Relaxed structures: P-43m Cu3TaSe4(100) on P4/nmm PbClF(001)

2 cells of Cu3TaSe4(100) on 4 of PbClF(001), with [011] along [100]; the film is strained by +2.9% and +2.9% in the plane and −1.2% along its normal. The learned potential PET-MAD placed the film on the substrate, for up to three pairs of terminations. DFT then relaxed up to 6 Å on each side of the interface, with the rest of the substrate held and the rest of the film rigid, and the same atoms of each slab alone.

The interface (24 Cl, 24 Cu, 24 F, 24 Pb, 32 Se and 8 Ta atoms), relaxed in r2SCAN+rVV10:
136
Lattice="8.1752 0 0 0 8.1752 0 0 0 56" pbc="T T F"
Cl 2.05 0.005 6.736
Cl 6.137 0.005 6.736
Cl 2.05 4.093 6.736
Cl 6.137 4.093 6.736
Pb 4.081 2.035 7.821
Pb 8.169 2.035 7.821
Pb 4.081 6.123 7.821
Pb 8.169 6.123 7.821
F 0.001 0.006 9.318
F 4.089 0.006 9.318
F 2.046 2.047 9.314
F 6.133 2.047 9.314
F 0.001 4.093 9.318
F 4.089 4.093 9.318
F 2.046 6.135 9.314
F 6.133 6.135 9.314
Pb 2.044 0.002 10.8
Pb 6.132 0.002 10.8
Pb 2.044 4.089 10.8
Pb 6.132 4.089 10.8
Cl 0 2.044 11.867
Cl 4.088 2.044 11.867
Cl 0 6.131 11.867
Cl 4.088 6.131 11.867
Cl 2.044 0 14.008
Cl 6.131 0 14.008
Cl 2.044 4.088 14.008
Cl 6.131 4.088 14.008
Pb 0 2.044 15.053
Pb 4.088 2.044 15.053
Pb 0 6.131 15.053
Pb 4.088 6.131 15.053
F 0 0 16.534
F 4.088 0 16.534
F 2.044 2.044 16.534
F 6.131 2.044 16.534
F 0 4.088 16.534
F 4.088 4.088 16.534
F 2.044 6.131 16.534
F 6.131 6.131 16.534
Pb 2.044 0 18.016
Pb 6.131 0 18.016
Pb 2.044 4.088 18.016
Pb 6.131 4.088 18.016
Cl 0 2.044 19.061
Cl 4.088 2.044 19.061
Cl 0 6.131 19.061
Cl 4.088 6.131 19.061
Cl 2.044 0 21.202
Cl 6.131 0 21.202
Cl 2.044 4.088 21.202
Cl 6.131 4.088 21.202
Pb 8.173 2.066 22.213
Pb 8.173 6.109 22.212
Pb 4.085 2.061 22.299
Pb 4.085 6.114 22.298
F 4.085 -0.001 23.714
F 2.028 2.064 23.731
F 6.145 2.064 23.731
F 2.028 6.112 23.732
F 6.146 6.112 23.73
F 8.173 8.174 23.669
F 0 4.089 23.76
F 4.087 4.089 23.796
Pb 1.969 0 25.139
Pb 6.201 8.174 25.138
Pb 1.979 4.087 25.285
Pb 6.193 4.088 25.285
Cl 4.086 1.985 26.254
Cl 8.172 2.005 26.25
Cl 4.085 6.193 26.252
Cl 8.174 6.167 26.251
Cu 4.086 0.002 27.531
Se 2.053 0.002 28.83
Se 6.119 0.002 28.829
Se 2.062 4.09 28.756
Se 6.11 4.09 28.756
Ta 8.174 4.09 30.042
Cu 2.076 2.091 30.149
Cu 6.096 2.091 30.149
Cu 2.076 6.088 30.149
Cu 6.096 6.089 30.149
Ta 4.086 0.002 30.206
Se 8.174 2.098 31.476
Se 8.174 6.082 31.475
Se 4.086 2.029 31.564
Se 4.086 6.151 31.564
Cu 4.086 0.003 32.935
Cu 8.174 4.091 32.875
Se 2.07 0 34.301
Se 6.102 0.007 34.301
Se 2.014 4.095 34.301
Se 6.158 4.087 34.301
Ta 4.086 0 35.683
Cu 2.044 2.046 35.681
Cu 6.127 2.047 35.693
Ta 8.174 4.087 35.683
Cu 2.039 6.135 35.693
Cu 6.131 6.134 35.681
Se 4.079 2.018 37.066
Se 0.001 2.072 37.067
Se 8.167 6.105 37.066
Se 4.089 6.16 37.067
Cu 4.084 0.003 38.459
Cu 8.171 4.09 38.459
Se 2.07 0 39.853
Se 6.102 0.007 39.853
Se 2.014 4.095 39.853
Se 6.158 4.087 39.853
Ta 4.086 0 41.235
Cu 2.044 2.046 41.233
Cu 6.127 2.047 41.244
Ta 8.174 4.087 41.235
Cu 2.039 6.135 41.244
Cu 6.131 6.134 41.233
Se 4.079 2.018 42.618
Se 0.001 2.072 42.619
Se 8.167 6.105 42.618
Se 4.089 6.16 42.619
Cu 4.084 0.003 44.011
Cu 8.171 4.09 44.011
Se 2.096 0.001 45.446
Se 6.077 0.002 45.443
Se 2.019 4.088 45.364
Se 6.154 4.088 45.369
Ta 0 4.089 46.727
Cu 2.093 2.09 46.771
Cu 6.088 2.085 46.773
Cu 2.096 6.089 46.773
Cu 6.083 6.093 46.769
Ta 4.088 0.001 46.884
Se 0.001 2.049 48.146
Se 8.174 6.133 48.139
Se 4.088 2.056 48.158
Se 4.088 6.121 48.161
Cu 8.158 4.093 49.276

The strained slab of P-43m Cu3TaSe4(100) alone (24 Cu, 32 Se and 8 Ta atoms), relaxed in r2SCAN+rVV10:
64
Lattice="8.1752 0 0 0 8.1752 0 0 0 35.84" pbc="T T F"
Cu 4.086 0.005 7.086
Se 2.052 0.005 8.226
Se 6.12 0.005 8.226
Se 2.035 4.093 8.206
Se 6.136 4.093 8.207
Ta 8.173 4.093 9.51
Cu 2.08 2.099 9.604
Cu 6.092 2.099 9.605
Cu 2.08 6.086 9.605
Cu 6.091 6.086 9.605
Ta 4.086 0.006 9.654
Se 8.174 2.086 10.935
Se 8.173 6.1 10.935
Se 4.085 2.028 11.011
Se 4.086 6.158 11.011
Cu 8.173 4.093 12.331
Cu 4.086 0.006 12.382
Se 2.07 0.003 13.751
Se 6.101 0.01 13.752
Se 2.014 4.098 13.752
Se 6.157 4.09 13.751
Ta 4.086 0.003 15.133
Cu 2.043 2.049 15.131
Cu 6.126 2.05 15.143
Ta 8.173 4.09 15.133
Cu 2.039 6.138 15.143
Cu 6.13 6.137 15.131
Se 4.078 2.021 16.516
Se 0.001 2.075 16.517
Se 8.166 6.108 16.516
Se 4.088 6.163 16.517
Cu 4.083 0.006 17.909
Cu 8.171 4.093 17.909
Se 2.07 0.003 19.303
Se 6.101 0.01 19.303
Se 2.014 4.098 19.303
Se 6.157 4.09 19.303
Ta 4.086 0.003 20.685
Cu 2.043 2.049 20.683
Cu 6.126 2.05 20.694
Ta 8.173 4.09 20.685
Cu 2.039 6.138 20.694
Cu 6.13 6.137 20.683
Se 4.078 2.021 22.068
Se 0.001 2.075 22.069
Se 8.166 6.108 22.068
Se 4.088 6.163 22.069
Cu 4.083 0.006 23.461
Cu 8.171 4.093 23.461
Se 2.018 4.091 24.814
Se 6.154 4.091 24.819
Se 2.095 0.004 24.896
Se 6.077 0.004 24.893
Cu 2.093 2.093 26.221
Cu 6.087 2.088 26.223
Ta 0 4.092 26.177
Cu 2.095 6.092 26.223
Cu 6.083 6.096 26.219
Ta 4.088 0.004 26.334
Se 0 2.052 27.596
Se 4.087 2.059 27.608
Se 4.088 6.124 27.611
Se 8.173 6.135 27.589
Cu 8.158 4.096 28.726
